Crystal record: LaAu2Pt3 (Cmmm)

LaAu2Pt3 was built from LaRh2Pt3 (Cmmm; itself a constructed crystal) by replacing Rh by Au.

Method
The geometry is from r2SCAN (our DFT code, 500 eV cutoff) under symmetry constraints. Values from the hybrid HSE06 (our DFT code) follow a separate relaxation.

Computing times, on virtual CPUs of a shared AMD EPYC server
Method | k-points | One run
r2SCAN (our DFT code) | 9×9×9 | 82 s on 1 CPU
r2SCAN+SOC (our DFT code) | 9×9×9 | 91 s on 2 CPUs
HSE06 (our DFT code) | 7×7×7 | 62 s on 6 CPUs
HSEsol (our DFT code) | 7×7×7 | 46 s on 6 CPUs
One run is the wall time to compute the 6-atom cell from scratch, at fixed geometry with those k-points, plus any analysis of its bands, orbitals and charges, which differs between methods.

The plasma energy is the unscreened one, from the bands' slopes on the Fermi surface, which was sampled on a fine grid of its own, and not on the k-mesh. It is not the plasmon's energy, which is shifted by transitions between bands. Among metals that have been measured, Drude fits to optical data mostly come within 10% of such values for simple and noble metals. They are up to about 40% lower for transition metals and their compounds, and lower still for strongly correlated ones. The mean over directions is a root mean square. Spin-orbit coupling can matter with Au and Pt: in tests on metals with 5d elements, it lowered the plasma energy by 5% typically and 17% at most. The resistivity is only the part that phonons cause in a perfect, ordered crystal, by the Boltzmann equation with harmonic phonons and no thermal expansion. In tests, half of 74 compounds measured 1.1 to 2 times r2SCAN's value, or 1.2 to 2.1 times PBEsol's, in part from their defects. A quarter measured more, carbides often several times as much, and a few about a third less than was computed. Spin-orbit coupling is left out, and can matter with Au or Pt: in tests with Ta, W, Re, Ir and Pt, leaving it out put the resistivity 4 to 36% low. The mean over directions is the inverse of the mean conductivity, and is near a polycrystal's value. HSE06 tends to make a metal's bands too wide and its moments too large, so a GGA is often nearer to measurement.

Structure
data_LaAu2Pt3
_symmetry_space_group_name_H-M 'Cmmm'
_symmetry_Int_Tables_number 65
_cell_length_a 5.493
_cell_length_b 9.471
_cell_length_c 4.526
_cell_angle_alpha 90
_cell_angle_beta 90
_cell_angle_gamma 90
loop_
_atom_site_label
_atom_site_fract_x
_atom_site_fract_y
_atom_site_fract_z
Au1 0.25 0.25 0.5
La1 0 0 0
Pt1 0 0.5 0.5
Pt2 0 0.3438 0

Properties
Property | Method and value
Formation energy (eV/atom) | r2SCAN gives −0.695, HSE06 gives −0.721
Volume per atom (Å³) | r2SCAN gives 19.62, HSE06 gives 19.59
Resistivity from phonons at 300 K (mean over directions), in μΩ cm | r2SCAN gives 28.9
Drude plasma energy (mean over directions), in eV | r2SCAN gives 4.58

It has no band gap in r2SCAN. It has none in HSE06 or HSEsol either. Local-orbital vdW-DF2 in the program SIESTA disagrees on the volume per atom, giving 22.36 Å³.

Stability
At 0 K, r2SCAN finds no imaginary vibration in a supercell of 72 atoms.